Relaxed structures from a DFT study of the etch step (*N)2(*NH)Si(OH) + HCOOH(g) → (*N)2Si(OCHO)(OH)···*NH2 (HCOOH adding across the Si-N back bond (to *NH)) on β-Si3N4(0001) with 6.0 NH2 and 6.0 NH per nm²

They can include metastable forms and reference structures, such as a clean host or a free molecule. Learned potentials proposed many of the starting structures, and made any amorphous part.

A slab (CH46N68O3Si45), relaxed in r2SCAN+rVV10 with the first 60 atoms held:
163
Lattice="13.1581 0 0 -6.5791 11.3953 0 0 0 25" pbc="T T F"
H 10.907 0.976 6
H 6.859 1.361 6
H 1.971 1.461 6
H 4.328 4.775 6
H 0.28 5.159 6
H 8.55 5.26 6
H -2.251 8.573 6
H 6.859 8.958 6
H 1.971 9.058 6
H 4.546 1.866 6.36
H -0.657 2.727 6.36
H 9.269 3.005 6.359
H -2.033 5.664 6.36
H 5.922 6.525 6.36
H 2.689 6.803 6.359
H 4.546 9.463 6.36
H -0.657 10.323 6.36
H -3.89 10.602 6.359
N 8.772 0 7.197
Si 10.487 0.212 7.197
Si 7.731 1.379 7.197
Si 1.52 2.207 7.197
N -0.203 2.392 7.197
N 4.609 2.426 7.197
N 8.752 2.779 7.197
N 2.193 3.798 7.197
Si 3.908 4.011 7.197
Si 1.152 5.177 7.197
Si 8.099 6.006 7.197
N -1.97 6.225 7.197
N 6.376 6.191 7.197
N 2.173 6.577 7.197
N -4.386 7.597 7.197
Si -2.672 7.809 7.197
Si 7.731 8.975 7.197
Si 1.52 9.804 7.197
N -0.203 9.989 7.197
N 4.609 10.023 7.197
N -4.406 10.375 7.197
N 4.386 0 8.649
N 10.985 1.02 8.649
N 1.97 1.372 8.649
N 6.783 1.406 8.649
Si 5.059 1.591 8.649
Si -1.152 2.42 8.649
Si 9.251 3.586 8.649
N -2.193 3.799 8.649
N 4.406 4.818 8.649
N 0.203 5.205 8.649
N 8.549 5.171 8.649
Si -1.52 5.389 8.649
Si 5.427 6.218 8.649
Si 2.672 7.384 8.649
N 4.386 7.597 8.649
N -2.173 8.617 8.649
N 1.97 8.969 8.649
N 6.782 9.003 8.649
Si 5.059 9.188 8.649
Si -1.152 10.017 8.649
Si -3.908 11.183 8.649
N 8.773 0.001 10.131
Si 10.494 0.201 10.103
Si 7.74 1.391 10.102
Si 1.503 2.212 10.09
N -0.221 2.393 10.095
N 4.617 2.412 10.096
N 8.759 2.795 10.096
N 2.192 3.798 10.125
Si 3.914 4 10.105
Si 1.159 5.19 10.102
Si 8.083 6.006 10.102
N -1.962 6.213 10.095
N 6.359 6.191 10.097
N 2.182 6.591 10.095
N 8.77 7.597 10.13
Si -2.667 7.797 10.101
Si 7.737 8.985 10.103
Si 1.509 9.804 10.102
N -0.217 9.988 10.093
N 4.619 10.01 10.095
N -4.392 10.383 10.095
N 1.949 1.369 11.535
Si -3.902 11.199 11.545
N 4.391 -0.001 11.648
N 10.99 1.003 11.558
N 6.797 1.419 11.557
Si 5.079 1.589 11.557
Si -1.167 2.41 11.558
Si 9.244 3.607 11.559
N -2.194 3.801 11.649
N 4.41 4.797 11.561
N 0.216 5.217 11.555
N 8.533 5.182 11.559
Si -1.502 5.386 11.556
Si 5.414 6.203 11.561
Si 2.669 7.399 11.558
N 4.389 7.597 11.649
N -2.174 8.605 11.555
N 1.954 8.973 11.556
N 6.799 9.035 11.563
Si 5.074 9.186 11.559
Si -1.157 10.004 11.554
N -0.159 2.42 12.94
N 4.561 2.453 12.937
N 8.75 2.731 12.94
N 6.422 6.219 12.941
N -2.009 6.253 12.939
N 2.174 6.521 12.936
N -0.154 10.016 12.936
N 4.561 10.052 12.939
Si 10.477 0.23 13.025
Si 7.725 1.366 13.021
Si 1.532 2.228 12.975
Si 3.895 4.028 13.034
Si 1.141 5.162 13.024
Si 8.117 6.019 13.021
Si -2.676 7.819 13.016
Si 7.72 8.972 13.029
Si 1.542 9.805 13.021
N -4.39 10.354 12.976
N 8.771 0.002 13.182
N 2.19 3.792 13.158
N -4.384 7.614 13.176
H 9.506 2.687 13.624
H -0.485 3.11 13.619
H -2.408 5.622 13.633
H 2.924 6.476 13.627
H 6.067 6.87 13.639
H 4.146 9.419 13.623
H -3.569 10.176 13.566
H -0.495 10.693 13.618
H 4.247 1.827 13.67
H 1.924 0.353 14.028
O 2.002 1.313 14.281
N 10.91 1.133 14.43
N 6.726 1.297 14.432
N 0.163 5.072 14.439
N 8.687 5.195 14.428
N -2.247 8.742 14.414
N 6.723 8.911 14.433
N 2.104 8.976 14.426
N 4.295 4.91 14.452
H 11.885 1.342 14.587
H 6.111 2.078 14.609
H 8.375 4.244 14.565
H -0.482 5.828 14.615
H 1.804 8.024 14.573
H -1.268 8.946 14.556
H 6.051 9.655 14.557
H 5.263 5.111 14.651
H 10.461 0.831 15.283
H 7.224 1.035 15.272
H 3.778 4.625 15.276
H 0.696 4.83 15.267
H 8.626 5.729 15.284
H -2.69 8.44 15.271
H 7.222 8.725 15.293
H 2.076 9.512 15.281
H 1.526 1.663 15.757
O 2.124 3.812 16.648
O 1.146 1.779 16.688
C 1.47 2.949 17.191
H 1.055 3.064 18.206

A slab (CH46N68O3Si45), relaxed in r2SCAN+rVV10 with the first 60 atoms held:
163
Lattice="13.1581 0 0 -6.5791 11.3953 0 0 0 25" pbc="T T F"
H 10.907 0.976 6
H 6.859 1.361 6
H 1.971 1.461 6
H 4.328 4.775 6
H 0.28 5.159 6
H 8.55 5.26 6
H -2.251 8.573 6
H 6.859 8.958 6
H 1.971 9.058 6
H 4.546 1.866 6.36
H -0.657 2.727 6.36
H 9.269 3.005 6.359
H -2.033 5.664 6.36
H 5.922 6.525 6.36
H 2.689 6.803 6.359
H 4.546 9.463 6.36
H -0.657 10.323 6.36
H -3.89 10.602 6.359
N 8.772 0 7.197
Si 10.487 0.212 7.197
Si 7.731 1.379 7.197
Si 1.52 2.207 7.197
N -0.203 2.392 7.197
N 4.609 2.426 7.197
N 8.752 2.779 7.197
N 2.193 3.798 7.197
Si 3.908 4.011 7.197
Si 1.152 5.177 7.197
Si 8.099 6.006 7.197
N -1.97 6.225 7.197
N 6.376 6.191 7.197
N 2.173 6.577 7.197
N -4.386 7.597 7.197
Si -2.672 7.809 7.197
Si 7.731 8.975 7.197
Si 1.52 9.804 7.197
N -0.203 9.989 7.197
N 4.609 10.023 7.197
N -4.406 10.375 7.197
N 4.386 0 8.649
N 10.985 1.02 8.649
N 1.97 1.372 8.649
N 6.783 1.406 8.649
Si 5.059 1.591 8.649
Si -1.152 2.42 8.649
Si 9.251 3.586 8.649
N -2.193 3.799 8.649
N 4.406 4.818 8.649
N 0.203 5.205 8.649
N 8.549 5.171 8.649
Si -1.52 5.389 8.649
Si 5.427 6.218 8.649
Si 2.672 7.384 8.649
N 4.386 7.597 8.649
N -2.173 8.617 8.649
N 1.97 8.969 8.649
N 6.782 9.003 8.649
Si 5.059 9.188 8.649
Si -1.152 10.017 8.649
Si -3.908 11.183 8.649
N 8.775 0.001 10.133
Si 10.495 0.201 10.103
Si 7.738 1.388 10.102
Si 1.505 2.209 10.095
N -0.221 2.394 10.094
N 4.619 2.412 10.096
N 8.76 2.792 10.096
N 2.193 3.798 10.125
Si 3.913 3.999 10.103
Si 1.16 5.189 10.104
Si 8.083 6.009 10.1
N -1.961 6.211 10.096
N 6.359 6.19 10.096
N 2.182 6.591 10.095
N -4.387 7.597 10.127
Si -2.666 7.796 10.1
Si 7.738 8.987 10.102
Si 1.508 9.804 10.103
N -0.217 9.989 10.094
N 4.619 10.011 10.096
N -4.394 10.385 10.095
N 1.944 1.37 11.54
Si 9.246 3.609 11.55
N 10.992 1.005 11.562
N 6.796 1.413 11.556
Si 5.075 1.587 11.558
Si -1.16 2.412 11.558
N 4.409 4.798 11.559
N 0.221 5.216 11.557
N 8.536 5.182 11.554
Si -1.495 5.388 11.558
Si 5.413 6.204 11.559
Si 2.666 7.398 11.559
N -2.172 8.603 11.553
N 1.955 8.974 11.556
N 6.798 9.024 11.56
Si 5.076 9.184 11.559
Si -1.161 10.004 11.554
Si -3.91 11.199 11.552
N 4.387 -0.001 11.651
N -2.193 3.801 11.657
N 4.386 7.597 11.652
N -0.16 2.426 12.949
N 4.562 2.453 12.941
N 8.731 2.732 12.926
N 6.422 6.215 12.939
N -2.011 6.256 12.936
N 2.163 6.526 12.938
N -0.157 10.01 12.936
N 4.569 10.055 12.94
Si 10.47 0.221 13.019
Si 7.718 1.357 13.021
Si 1.539 2.21 13.004
Si 3.89 4.026 13.026
Si 1.142 5.16 13.036
Si 8.116 6.015 13.015
Si -2.677 7.823 13.016
Si 7.719 8.962 13.027
Si 1.538 9.797 13.024
N -4.397 10.336 12.963
N 2.188 3.789 13.168
N -4.382 7.603 13.175
N 2.189 11.392 13.184
H 4.19 1.824 13.646
H -0.44 3.176 13.584
H -2.395 5.623 13.634
H 2.904 6.502 13.638
H 6.08 6.884 13.628
H 4.178 9.421 13.637
H -3.593 10.198 13.582
H -0.506 10.673 13.626
H 9.393 2.853 13.682
H 1.914 0.392 14.131
O 2.055 1.346 14.3
N 6.736 1.301 14.437
H 11.628 1.783 14.397
N 4.315 4.924 14.433
N 0.169 5.084 14.436
N 8.664 5.181 14.434
N -2.249 8.737 14.419
N 6.721 8.878 14.43
N 2.098 8.976 14.431
N 10.965 1.021 14.494
H 6.08 2.047 14.612
H 8.226 4.293 14.631
H 5.286 5.137 14.602
H -0.525 5.779 14.649
H 1.781 8.033 14.603
H -1.269 8.924 14.575
H 6.091 9.653 14.582
H 10.204 1.305 15.096
H 0.413 4.495 15.218
H 7.185 0.983 15.283
H 3.833 4.645 15.276
H 8.661 5.761 15.263
H -2.709 8.448 15.27
H 7.24 8.697 15.279
H 2.117 9.525 15.278
H 12.145 0.455 15.599
O 12.939 0.305 16.214
O -0.173 2.559 16.241
C 0.296 1.48 16.531
H 1.215 1.36 17.12

A slab (CH46N68O3Si45), relaxed in r2SCAN+rVV10 with the first 60 atoms held:
163
Lattice="13.1581 0 0 -6.5791 11.3953 0 0 0 25" pbc="T T F"
H 10.907 0.976 6
H 6.859 1.361 6
H 1.971 1.461 6
H 4.328 4.775 6
H 0.28 5.159 6
H 8.55 5.26 6
H -2.251 8.573 6
H 6.859 8.958 6
H 1.971 9.058 6
H 4.546 1.866 6.36
H -0.657 2.727 6.36
H 9.269 3.005 6.359
H -2.033 5.664 6.36
H 5.922 6.525 6.36
H 2.689 6.803 6.359
H 4.546 9.463 6.36
H -0.657 10.323 6.36
H -3.89 10.602 6.359
N 8.772 0 7.197
Si 10.487 0.212 7.197
Si 7.731 1.379 7.197
Si 1.52 2.207 7.197
N -0.203 2.392 7.197
N 4.609 2.426 7.197
N 8.752 2.779 7.197
N 2.193 3.798 7.197
Si 3.908 4.011 7.197
Si 1.152 5.177 7.197
Si 8.099 6.006 7.197
N -1.97 6.225 7.197
N 6.376 6.191 7.197
N 2.173 6.577 7.197
N -4.386 7.597 7.197
Si -2.672 7.809 7.197
Si 7.731 8.975 7.197
Si 1.52 9.804 7.197
N -0.203 9.989 7.197
N 4.609 10.023 7.197
N -4.406 10.375 7.197
N 4.386 0 8.649
N 10.985 1.02 8.649
N 1.97 1.372 8.649
N 6.783 1.406 8.649
Si 5.059 1.591 8.649
Si -1.152 2.42 8.649
Si 9.251 3.586 8.649
N -2.193 3.799 8.649
N 4.406 4.818 8.649
N 0.203 5.205 8.649
N 8.549 5.171 8.649
Si -1.52 5.389 8.649
Si 5.427 6.218 8.649
Si 2.672 7.384 8.649
N 4.386 7.597 8.649
N -2.173 8.617 8.649
N 1.97 8.969 8.649
N 6.782 9.003 8.649
Si 5.059 9.188 8.649
Si -1.152 10.017 8.649
Si -3.908 11.183 8.649
N 8.772 0.001 10.127
Si 10.492 0.201 10.103
Si 7.739 1.392 10.102
Si 1.503 2.212 10.091
N -0.221 2.392 10.096
N 4.617 2.414 10.095
N 8.758 2.796 10.096
N 2.192 3.799 10.129
Si 3.913 4 10.104
Si 1.157 5.191 10.108
Si 8.083 6.005 10.102
N -1.958 6.211 10.097
N 6.358 6.19 10.097
N 2.182 6.59 10.093
N 8.771 7.596 10.13
Si -2.665 7.795 10.1
Si 7.737 8.985 10.103
Si 1.509 9.805 10.101
N -0.217 9.988 10.093
N 4.618 10.011 10.094
N -4.393 10.383 10.095
N 1.952 1.372 11.537
Si -3.901 11.201 11.543
N 4.392 0 11.648
N 10.984 1.003 11.557
N 6.796 1.419 11.555
Si 5.079 1.59 11.555
Si -1.17 2.407 11.556
Si 9.243 3.606 11.559
N 4.406 4.798 11.562
N 0.221 5.213 11.564
N 8.531 5.181 11.559
Si -1.495 5.384 11.561
Si 5.412 6.205 11.561
Si 2.668 7.4 11.554
N 4.388 7.6 11.648
N -2.174 8.606 11.554
N 1.957 8.976 11.554
N 6.799 9.035 11.562
Si 5.073 9.188 11.558
Si -1.157 10.004 11.553
N -2.194 3.799 11.654
N -0.157 2.396 12.935
N 4.559 2.456 12.935
N 8.745 2.731 12.94
N 6.422 6.222 12.94
N -2.021 6.252 12.937
N 2.171 6.521 12.925
N -0.154 10.014 12.935
N 4.565 10.055 12.94
Si 10.478 0.232 13.029
Si 7.724 1.363 13.02
Si 1.532 2.22 12.984
Si 3.89 4.028 13.033
Si 8.116 6.02 13.02
Si -2.678 7.822 13.015
Si 7.719 8.973 13.028
Si 1.542 9.803 13.021
N -4.387 10.352 12.973
Si 1.14 5.166 13.052
N 8.771 0 13.181
N 2.185 3.785 13.192
N -4.386 7.615 13.177
H 9.504 2.685 13.62
H -2.439 5.622 13.622
H 2.891 6.527 13.645
H 6.068 6.878 13.635
H 4.158 9.422 13.627
H -3.563 10.168 13.559
H -0.495 10.688 13.619
H 4.245 1.824 13.664
H -0.547 2.955 13.687
H 1.94 0.327 13.999
O 2.02 1.286 14.269
N 10.889 1.131 14.437
N 6.723 1.295 14.43
N 4.324 4.915 14.441
N 8.687 5.195 14.426
N -2.25 8.747 14.411
N 6.725 8.919 14.436
N 2.096 8.97 14.428
N 0.25 5.219 14.502
H 6.111 2.078 14.608
H 8.383 4.243 14.566
H 5.296 5.11 14.621
H -0.54 5.836 14.587
H 1.754 8.035 14.597
H -1.27 8.945 14.555
H 6.057 9.667 14.559
H 11.84 1.355 14.689
H 0.207 4.437 15.138
H 10.338 0.929 15.258
H 7.212 1.022 15.271
H 3.817 4.672 15.28
H 8.64 5.729 15.282
H -2.693 8.444 15.267
H 7.232 8.74 15.292
H 2.09 9.521 15.274
H 1.849 1.561 15.79
O -0.173 2.702 16.255
O 1.763 1.687 16.796
C 0.642 2.31 17.065
H 0.51 2.446 18.15
